Relaxed structures from a DFT study of Ga on Si's site at the antiphase boundary on (110) in SiC (F-43m)

They can include metastable forms and reference structures, such as a clean host or a free molecule. Learned potentials proposed many of the starting structures, and made any amorphous part.

A guest at one site (C176GaSi175, charge -1), relaxed in r2SCAN:
352
Lattice="6.1609 -8.7129 0 6.1609 8.7129 0 0 0 34.0665" pbc="T T T"
Si 4.619 -6.311 0.672
Ga 7.701 -6.327 0.67
C 6.073 -5.174 0.679
Si 1.54 -1.962 0.671
Si 4.614 -1.966 0.671
Si 7.701 -1.975 0.671
Si 10.788 -1.966 0.671
C 3.079 -0.877 0.678
C 6.161 -0.882 0.678
C 9.242 -0.882 0.678
Si 4.622 2.402 0.672
Si 7.701 2.39 0.672
C 3.169 3.539 0.679
C 6.175 3.476 0.678
C 9.228 3.476 0.678
C 6.162 7.836 0.678
Si 6.171 -8.505 2.235
Si 3.08 -4.141 2.219
Si 6.148 -4.143 2.211
Si 9.254 -4.143 2.211
C 7.701 -3.06 2.207
C 4.612 -3.044 2.217
Si 3.07 0.208 2.235
Si 6.157 0.211 2.22
Si 9.246 0.211 2.22
C 4.619 1.297 2.206
C 7.701 1.296 2.207
C 10.783 1.297 2.206
Si 6.162 4.572 2.219
C 4.63 5.669 2.217
C 7.701 5.659 2.209
C 1.54 1.234 2.297
Si 4.625 -6.327 3.733
Si 7.701 -6.343 3.743
Si 1.54 -1.968 3.743
Si 4.618 -1.97 3.745
Si 7.701 -1.974 3.734
Si 10.784 -1.97 3.745
Si 4.617 2.386 3.733
Si 7.701 2.387 3.735
C 6.162 -5.241 3.776
C 3.087 -0.893 3.794
C 6.161 -0.885 3.779
C 9.241 -0.884 3.779
C 3.079 3.471 3.776
C 6.161 3.473 3.776
C 9.242 3.473 3.776
C 6.154 7.82 3.794
Si 6.163 -8.501 5.33
Si 9.239 -4.15 5.322
Si 3.082 -4.146 5.324
Si 6.163 -4.15 5.322
C 4.624 -3.068 5.261
C 7.701 -3.064 5.255
Si 3.078 0.212 5.33
Si 6.16 0.212 5.323
Si 9.242 0.212 5.323
C 1.54 1.296 5.282
C 4.621 1.294 5.256
C 7.701 1.295 5.255
C 10.782 1.294 5.256
Si 6.159 4.567 5.324
C 4.617 5.645 5.261
C 7.701 5.647 5.259
Si 4.622 -6.339 6.775
Si 7.701 -6.338 6.789
Si 1.54 -1.982 6.776
Si 4.622 -1.983 6.776
Si 7.701 -1.983 6.773
Si 10.781 -1.983 6.776
Si 4.619 2.374 6.775
Si 7.701 2.374 6.775
C 6.162 -5.246 6.914
C 3.082 -0.891 6.915
C 6.161 -0.889 6.91
C 9.241 -0.889 6.91
C 3.079 3.467 6.914
C 6.16 3.466 6.912
C 9.242 3.466 6.912
C 6.16 7.822 6.915
C 6.161 -4.557 8.4
C 3.08 -0.203 8.401
C 6.161 -0.202 8.397
C 9.241 -0.202 8.397
C 3.08 4.155 8.4
C 6.161 4.155 8.398
C 9.242 4.155 8.398
C 6.161 8.51 8.401
Si 4.621 -3.463 8.523
Si 7.701 -3.463 8.522
Si 1.54 0.893 8.529
Si 4.62 0.893 8.522
Si 7.701 0.893 8.521
Si 10.782 0.893 8.522
Si 4.62 5.25 8.523
Si 7.701 5.249 8.522
Si 6.161 -5.657 9.975
Si 3.08 -1.301 9.975
Si 6.161 -1.301 9.973
Si 9.241 -1.301 9.973
Si 3.08 3.056 9.974
Si 6.161 3.056 9.973
Si 9.242 3.055 9.973
Si 6.161 7.412 9.974
C 4.62 -2.383 10.053
C 7.701 -2.382 10.052
C 1.54 1.974 10.058
C 4.621 1.974 10.052
C 7.701 1.974 10.051
C 10.782 1.974 10.052
C 4.621 6.33 10.053
C 7.701 6.33 10.053
C 6.161 -4.561 11.531
C 3.08 -0.205 11.531
C 6.161 -0.205 11.529
C 9.241 -0.205 11.529
C 3.08 4.152 11.531
C 6.161 4.151 11.53
C 9.241 4.151 11.53
C 6.161 8.508 11.531
Si 4.621 -3.474 11.562
Si 7.701 -3.474 11.562
Si 1.54 0.882 11.565
Si 4.62 0.883 11.561
Si 7.701 0.883 11.561
Si 10.782 0.883 11.561
Si 4.621 5.239 11.562
Si 7.701 5.239 11.562
Si 6.161 -5.653 13.079
C 4.621 -2.385 13.098
C 7.701 -2.385 13.098
Si 3.08 -1.297 13.079
Si 6.161 -1.297 13.078
Si 9.241 -1.297 13.078
C 1.54 1.971 13.1
C 4.621 1.971 13.098
C 7.701 1.971 13.098
C 10.782 1.971 13.098
Si 3.08 3.059 13.079
Si 6.161 3.059 13.078
Si 9.241 3.059 13.078
C 4.621 6.328 13.098
C 7.701 6.327 13.098
Si 6.161 7.416 13.079
C 6.161 -4.562 14.625
Si 4.621 -3.473 14.63
Si 7.701 -3.473 14.63
C 3.08 -0.206 14.625
C 6.161 -0.206 14.625
C 9.241 -0.206 14.625
Si 1.54 0.884 14.631
Si 4.621 0.884 14.63
Si 7.701 0.884 14.629
Si 10.782 0.884 14.63
C 3.08 4.15 14.625
C 6.161 4.15 14.625
C 9.241 4.15 14.625
Si 4.621 5.24 14.63
Si 7.701 5.24 14.63
C 6.161 8.507 14.625
Si 6.161 -5.652 16.167
C 4.621 -2.385 16.168
C 7.701 -2.385 16.168
Si 3.08 -1.296 16.167
Si 6.161 -1.296 16.167
Si 9.241 -1.296 16.167
C 1.54 1.972 16.169
C 4.621 1.971 16.168
C 7.701 1.971 16.168
C 10.782 1.971 16.168
Si 3.08 3.06 16.167
Si 6.161 3.06 16.167
Si 9.241 3.06 16.167
C 4.621 6.328 16.168
C 7.701 6.328 16.168
Si 6.161 7.417 16.167
C 6.161 -4.563 17.712
Si 4.621 -3.473 17.705
Si 7.701 -3.473 17.705
C 3.08 -0.206 17.712
C 6.161 -0.206 17.712
C 9.241 -0.206 17.712
Si 1.54 0.884 17.705
Si 4.621 0.884 17.705
Si 7.701 0.884 17.705
Si 10.782 0.884 17.705
C 3.08 4.15 17.712
C 6.161 4.15 17.712
C 9.241 4.15 17.712
Si 4.621 5.24 17.705
Si 7.701 5.24 17.705
C 6.161 8.507 17.712
C 4.621 -2.385 19.238
C 7.701 -2.385 19.238
C 1.54 1.971 19.238
C 4.621 1.971 19.238
C 7.701 1.971 19.238
C 10.782 1.971 19.238
C 4.621 6.328 19.238
C 7.701 6.327 19.238
Si 6.161 -5.654 19.256
Si 3.08 -1.297 19.256
Si 6.161 -1.297 19.256
Si 9.241 -1.297 19.256
Si 3.08 3.059 19.256
Si 6.161 3.059 19.256
Si 9.241 3.059 19.256
Si 6.161 7.416 19.256
C 6.161 -4.561 20.806
Si 4.621 -3.474 20.773
Si 7.701 -3.474 20.773
C 3.08 -0.205 20.806
C 6.161 -0.205 20.807
C 9.241 -0.205 20.807
Si 1.54 0.882 20.772
Si 4.621 0.882 20.773
Si 7.701 0.882 20.773
Si 10.782 0.882 20.773
C 3.08 4.152 20.806
C 6.161 4.151 20.807
C 9.241 4.151 20.807
Si 4.621 5.239 20.773
Si 7.701 5.239 20.773
C 6.161 8.508 20.806
C 4.621 -2.383 22.283
C 7.701 -2.383 22.284
C 1.54 1.974 22.281
C 4.621 1.974 22.284
C 7.701 1.973 22.284
C 10.782 1.974 22.284
C 4.621 6.33 22.283
C 7.701 6.33 22.284
Si 6.161 -5.657 22.36
Si 3.08 -1.301 22.36
Si 6.161 -1.301 22.361
Si 9.241 -1.301 22.361
Si 3.08 3.055 22.36
Si 6.161 3.055 22.361
Si 9.241 3.055 22.361
Si 6.161 7.412 22.36
Si 4.621 -3.464 23.811
Si 7.701 -3.464 23.812
Si 1.54 0.893 23.809
Si 4.62 0.893 23.812
Si 7.701 0.892 23.812
Si 10.782 0.893 23.812
Si 4.62 5.249 23.811
Si 7.701 5.249 23.812
C 6.161 -4.558 23.937
C 3.08 -0.202 23.936
C 6.161 -0.202 23.938
C 9.241 -0.202 23.938
C 3.08 4.155 23.937
C 6.161 4.154 23.938
C 9.242 4.154 23.938
C 6.161 8.511 23.936
C 6.161 -5.246 25.423
C 3.081 -0.891 25.422
C 6.161 -0.89 25.424
C 9.241 -0.89 25.424
C 3.08 3.467 25.423
C 6.161 3.466 25.424
C 9.242 3.466 25.424
C 6.161 7.822 25.422
Si 4.621 -6.34 25.559
Si 7.701 -6.339 25.553
Si 1.54 -1.983 25.558
Si 4.621 -1.983 25.558
Si 7.701 -1.983 25.559
Si 10.781 -1.983 25.558
Si 4.62 2.373 25.559
Si 7.701 2.373 25.559
Si 6.161 -8.504 27.007
Si 3.081 -4.147 27.01
Si 6.161 -4.147 27.009
Si 9.241 -4.147 27.01
Si 3.08 0.209 27.007
Si 6.161 0.21 27.011
Si 9.242 0.21 27.011
Si 6.161 4.566 27.01
C 4.621 -3.065 27.077
C 7.701 -3.064 27.079
C 1.54 1.291 27.068
C 4.62 1.292 27.078
C 7.701 1.292 27.079
C 10.782 1.292 27.078
C 4.62 5.648 27.077
C 7.701 5.648 27.077
Si 4.622 -6.329 28.598
Si 7.701 -6.331 28.587
C 6.162 -5.243 28.553
Si 1.54 -1.974 28.596
Si 4.621 -1.974 28.597
Si 7.701 -1.974 28.6
Si 10.781 -1.974 28.597
C 3.081 -0.888 28.551
C 6.161 -0.886 28.557
C 9.241 -0.886 28.557
Si 4.619 2.383 28.598
Si 7.701 2.384 28.599
C 3.08 3.47 28.553
C 6.161 3.47 28.556
C 9.242 3.47 28.556
C 6.16 7.825 28.551
Si 6.164 -8.504 30.11
Si 6.163 -4.153 30.118
Si 9.239 -4.153 30.118
Si 3.082 -4.149 30.115
C 4.624 -3.065 30.121
C 7.701 -3.062 30.126
Si 3.078 0.208 30.11
Si 6.16 0.209 30.117
Si 9.242 0.209 30.117
C 1.54 1.298 30.102
C 4.62 1.296 30.125
C 7.701 1.297 30.127
C 10.782 1.296 30.125
Si 6.16 4.564 30.115
C 4.617 5.648 30.121
C 7.701 5.649 30.123
C 3.088 -0.891 31.638
C 6.154 7.822 31.638
Si 4.625 -6.328 31.669
Si 7.701 -6.344 31.66
C 6.162 -5.239 31.655
Si 1.54 -1.969 31.66
Si 4.618 -1.971 31.658
Si 7.701 -1.975 31.669
Si 10.784 -1.971 31.658
C 6.162 -0.883 31.653
C 9.241 -0.883 31.653
Si 4.617 2.385 31.669
Si 7.701 2.386 31.668
C 3.079 3.473 31.655
C 6.161 3.474 31.655
C 9.242 3.474 31.655
C 1.54 1.233 33.108
Si 6.171 -8.506 33.187
Si 3.08 -4.143 33.203
Si 6.148 -4.145 33.212
Si 9.254 -4.145 33.212
C 7.701 -3.061 33.2
C 4.612 -3.045 33.189
Si 3.07 0.207 33.187
Si 6.157 0.21 33.203
Si 9.246 0.21 33.203
C 4.619 1.297 33.2
C 7.701 1.296 33.2
C 10.783 1.297 33.2
Si 6.162 4.57 33.203
C 4.629 5.668 33.189
C 7.701 5.658 33.197

A guest at one site (C176GaSi175, charge -1), relaxed in r2SCAN:
352
Lattice="6.1609 -8.7129 0 6.1609 8.7129 0 0 0 34.0665" pbc="T T T"
Si 4.621 -6.329 0.672
Si 7.701 -6.329 0.672
C 6.161 -5.239 0.678
Si 1.541 -1.972 0.672
Si 4.621 -1.972 0.672
Si 7.701 -1.972 0.672
Si 10.782 -1.972 0.672
C 3.081 -0.883 0.678
C 6.161 -0.882 0.678
C 9.242 -0.883 0.678
Si 4.621 2.384 0.672
Si 7.701 2.384 0.672
C 3.081 3.474 0.678
C 6.161 3.474 0.678
C 9.242 3.474 0.678
C 6.161 7.83 0.678
Si 6.161 -8.505 2.223
Si 3.081 -4.148 2.223
Si 6.161 -4.148 2.222
Si 9.242 -4.148 2.223
C 4.621 -3.06 2.204
C 7.701 -3.06 2.204
Si 3.081 0.208 2.223
Si 6.161 0.209 2.223
Si 9.242 0.208 2.223
C 1.54 1.296 2.204
C 4.621 1.297 2.205
C 7.701 1.297 2.205
C 10.782 1.296 2.204
Si 6.161 4.565 2.224
C 4.621 5.653 2.205
C 7.701 5.653 2.205
Si 4.621 -6.328 3.74
Si 7.701 -6.328 3.74
Si 1.541 -1.971 3.741
Si 4.621 -1.971 3.74
Si 7.701 -1.971 3.74
Si 10.782 -1.971 3.741
Si 4.621 2.385 3.741
Si 7.701 2.385 3.741
C 6.161 -5.24 3.771
C 3.081 -0.884 3.773
C 6.161 -0.884 3.773
C 9.242 -0.884 3.773
C 3.081 3.472 3.773
C 6.161 3.473 3.773
C 9.242 3.472 3.773
C 6.161 7.829 3.773
C 4.621 -3.062 5.249
C 7.701 -3.062 5.249
C 1.541 1.294 5.249
C 10.782 1.294 5.249
Si 6.161 -8.501 5.329
Si 3.081 -4.144 5.329
Si 6.161 -4.144 5.326
Si 9.241 -4.144 5.329
Si 3.081 0.212 5.328
Si 6.161 0.212 5.329
Si 9.242 0.212 5.328
C 4.621 1.294 5.251
C 7.701 1.294 5.251
Si 6.161 4.569 5.329
C 4.621 5.65 5.251
C 7.701 5.65 5.251
Si 4.622 -6.338 6.778
Si 7.701 -6.338 6.778
Si 1.541 -1.982 6.78
Si 4.621 -1.982 6.778
Si 7.702 -1.982 6.778
Si 10.782 -1.982 6.78
Si 4.621 2.375 6.78
Si 7.702 2.375 6.78
C 6.161 -5.243 6.898
C 3.081 -0.887 6.904
C 6.161 -0.887 6.904
C 9.242 -0.887 6.904
C 3.08 3.47 6.904
C 6.161 3.47 6.905
C 9.242 3.47 6.904
C 6.161 7.826 6.905
C 6.161 -4.556 8.382
C 3.08 -0.199 8.389
C 6.161 -0.198 8.39
C 9.242 -0.199 8.389
C 3.081 4.157 8.391
C 6.161 4.158 8.392
C 9.242 4.157 8.391
C 6.161 8.513 8.391
Si 4.621 -3.463 8.524
Si 7.701 -3.463 8.524
Si 1.54 0.894 8.526
Si 4.62 0.894 8.527
Si 7.702 0.894 8.527
Si 10.782 0.894 8.526
Si 4.621 5.25 8.527
Si 7.702 5.25 8.527
Si 6.161 -5.654 9.967
C 4.62 -2.38 10.041
C 7.702 -2.38 10.041
Si 3.08 -1.298 9.976
Si 6.161 -1.299 9.976
Si 9.242 -1.298 9.976
C 1.54 1.975 10.043
C 4.621 1.976 10.046
C 7.702 1.976 10.046
C 10.783 1.975 10.043
Si 3.079 3.057 9.978
Si 6.161 3.057 9.978
Si 9.243 3.057 9.978
C 4.621 6.331 10.047
C 7.701 6.331 10.047
Si 6.161 7.414 9.98
C 6.161 -4.562 11.499
C 3.077 -0.199 11.519
C 6.161 -0.201 11.521
C 9.245 -0.199 11.519
C 3.08 4.152 11.523
C 6.161 4.152 11.525
C 9.242 4.152 11.523
C 6.161 8.51 11.524
Si 4.624 -3.474 11.56
Si 7.699 -3.474 11.56
Si 1.538 0.888 11.567
Si 4.62 0.884 11.565
Si 7.703 0.884 11.565
Si 10.784 0.888 11.567
Si 4.62 5.239 11.567
Si 7.702 5.239 11.567
Si 6.161 -5.64 13.076
C 4.614 -2.376 13.078
C 7.709 -2.376 13.078
Si 3.083 -1.298 13.074
Si 6.161 -1.301 13.077
Si 9.239 -1.298 13.074
C 1.539 1.971 13.095
C 4.621 1.97 13.095
C 7.701 1.97 13.095
C 10.783 1.971 13.095
Si 3.077 3.058 13.086
Si 6.161 3.057 13.084
Si 9.246 3.058 13.086
C 4.621 6.328 13.093
C 7.701 6.328 13.093
Si 6.161 7.418 13.086
C 6.161 -4.501 14.529
Si 4.631 -3.473 14.617
Si 7.691 -3.473 14.617
C 3.089 -0.221 14.612
C 6.161 -0.212 14.621
C 9.233 -0.221 14.612
Si 1.553 0.879 14.641
Si 4.622 0.877 14.633
Si 7.701 0.877 14.633
Si 10.769 0.879 14.641
C 3.079 4.149 14.623
C 9.243 4.149 14.623
C 6.161 4.151 14.623
Si 4.617 5.237 14.632
Si 7.706 5.237 14.632
C 6.161 8.507 14.623
Ga 6.161 -5.653 16.168
C 4.623 -2.392 16.168
C 7.699 -2.392 16.168
Si 3.087 -1.303 16.168
Si 6.161 -1.306 16.168
Si 9.235 -1.303 16.168
C 1.629 1.907 16.168
C 10.694 1.907 16.168
C 4.635 1.969 16.168
C 7.688 1.969 16.168
Si 3.082 3.042 16.168
Si 9.24 3.042 16.168
Si 6.161 3.054 16.168
C 4.621 6.327 16.168
C 7.702 6.327 16.168
Si 6.161 7.419 16.168
Si 4.631 -3.473 17.719
Si 7.691 -3.473 17.719
C 3.089 -0.221 17.724
C 6.161 -0.212 17.715
C 9.233 -0.221 17.724
Si 1.553 0.879 17.695
Si 4.622 0.877 17.703
Si 7.701 0.877 17.703
Si 10.769 0.879 17.695
C 3.08 4.149 17.713
C 9.243 4.149 17.713
C 6.161 4.151 17.713
Si 4.617 5.237 17.703
Si 7.706 5.237 17.703
C 6.161 8.507 17.713
C 6.161 -4.501 17.807
C 1.539 1.971 19.241
C 4.621 1.97 19.241
C 7.702 1.97 19.241
C 10.783 1.971 19.241
C 4.622 6.328 19.243
C 7.701 6.328 19.243
Si 6.161 -5.64 19.26
C 4.614 -2.376 19.258
C 7.709 -2.376 19.258
Si 3.083 -1.298 19.262
Si 6.161 -1.301 19.259
Si 9.239 -1.298 19.262
Si 3.077 3.058 19.25
Si 6.161 3.057 19.251
Si 9.246 3.058 19.25
Si 6.161 7.418 19.25
C 6.161 -4.562 20.837
Si 4.624 -3.474 20.776
Si 7.699 -3.474 20.776
C 3.077 -0.199 20.817
C 6.161 -0.201 20.815
C 9.245 -0.199 20.817
Si 1.539 0.888 20.769
Si 4.62 0.884 20.771
Si 7.703 0.884 20.771
Si 10.784 0.888 20.769
C 3.08 4.152 20.813
C 6.161 4.152 20.811
C 9.242 4.152 20.813
Si 4.62 5.239 20.769
Si 7.702 5.239 20.769
C 6.161 8.51 20.812
C 4.62 -2.38 22.295
C 7.702 -2.38 22.295
C 1.54 1.975 22.293
C 4.621 1.976 22.29
C 7.702 1.976 22.29
C 10.783 1.975 22.293
C 4.621 6.331 22.289
C 7.701 6.331 22.289
Si 6.161 -5.654 22.369
Si 3.08 -1.298 22.36
Si 6.161 -1.299 22.36
Si 9.242 -1.298 22.36
Si 3.079 3.057 22.358
Si 6.161 3.057 22.358
Si 9.243 3.057 22.358
Si 6.161 7.414 22.356
Si 4.621 -3.463 23.812
Si 7.701 -3.463 23.812
Si 1.54 0.894 23.81
Si 4.621 0.894 23.809
Si 7.702 0.894 23.809
Si 10.782 0.894 23.81
Si 4.621 5.25 23.809
Si 7.702 5.25 23.809
C 3.08 -0.199 23.947
C 6.161 -0.198 23.946
C 9.242 -0.199 23.947
C 3.081 4.157 23.945
C 6.161 4.158 23.944
C 9.242 4.157 23.945
C 6.161 8.513 23.944
C 6.161 -4.556 23.954
C 6.161 -5.243 25.438
C 3.081 -0.887 25.432
C 6.161 -0.887 25.432
C 9.242 -0.887 25.432
C 3.08 3.47 25.431
C 6.161 3.47 25.431
C 9.242 3.47 25.431
C 6.161 7.826 25.431
Si 4.622 -6.338 25.558
Si 7.701 -6.338 25.558
Si 1.541 -1.982 25.556
Si 4.621 -1.982 25.558
Si 7.702 -1.982 25.558
Si 10.782 -1.982 25.556
Si 4.621 2.375 25.556
Si 7.702 2.375 25.556
Si 6.161 -8.501 27.007
Si 3.081 -4.144 27.007
Si 6.161 -4.144 27.01
Si 9.241 -4.144 27.007
Si 3.081 0.212 27.008
Si 6.161 0.212 27.007
Si 9.242 0.212 27.008
Si 6.161 4.569 27.007
C 4.621 -3.062 27.087
C 7.701 -3.062 27.087
C 1.541 1.294 27.087
C 4.621 1.294 27.085
C 7.701 1.294 27.085
C 10.782 1.294 27.086
C 4.621 5.65 27.085
C 7.701 5.65 27.085
Si 4.621 -6.328 28.596
Si 7.701 -6.328 28.596
C 6.161 -5.24 28.565
Si 1.541 -1.971 28.595
Si 4.621 -1.971 28.596
Si 7.701 -1.971 28.596
Si 10.782 -1.971 28.595
C 3.081 -0.884 28.563
C 6.161 -0.884 28.563
C 9.242 -0.884 28.563
Si 4.621 2.385 28.595
Si 7.701 2.385 28.595
C 3.081 3.472 28.563
C 6.161 3.473 28.562
C 9.242 3.472 28.563
C 6.161 7.829 28.563
Si 6.161 -8.505 30.112
Si 3.081 -4.148 30.113
Si 6.161 -4.148 30.113
Si 9.242 -4.148 30.113
C 4.621 -3.06 30.132
C 7.701 -3.06 30.132
Si 3.081 0.208 30.113
Si 6.161 0.209 30.113
Si 9.242 0.208 30.113
C 1.541 1.296 30.131
C 4.621 1.297 30.131
C 7.701 1.297 30.131
C 10.782 1.296 30.131
Si 6.161 4.565 30.112
C 4.621 5.653 30.131
C 7.701 5.653 30.131
Si 4.621 -6.329 31.664
Si 7.701 -6.329 31.664
C 6.161 -5.239 31.658
Si 1.541 -1.972 31.664
Si 4.621 -1.972 31.664
Si 7.701 -1.972 31.664
Si 10.782 -1.972 31.664
C 3.081 -0.883 31.658
C 6.161 -0.882 31.658
C 9.242 -0.883 31.658
Si 4.621 2.384 31.664
Si 7.701 2.384 31.664
C 3.081 3.474 31.658
C 6.161 3.474 31.658
C 9.242 3.474 31.658
C 6.161 7.83 31.658
Si 6.161 -8.506 33.201
Si 3.081 -4.149 33.201
Si 6.161 -4.149 33.201
Si 9.242 -4.149 33.201
C 4.621 -3.06 33.201
C 7.701 -3.06 33.201
Si 3.081 0.207 33.201
Si 6.161 0.207 33.201
Si 9.242 0.207 33.201
C 1.54 1.296 33.201
C 4.621 1.296 33.201
C 7.701 1.296 33.201
C 10.782 1.296 33.201
Si 6.161 4.564 33.201
C 4.621 5.653 33.201
C 7.701 5.653 33.201
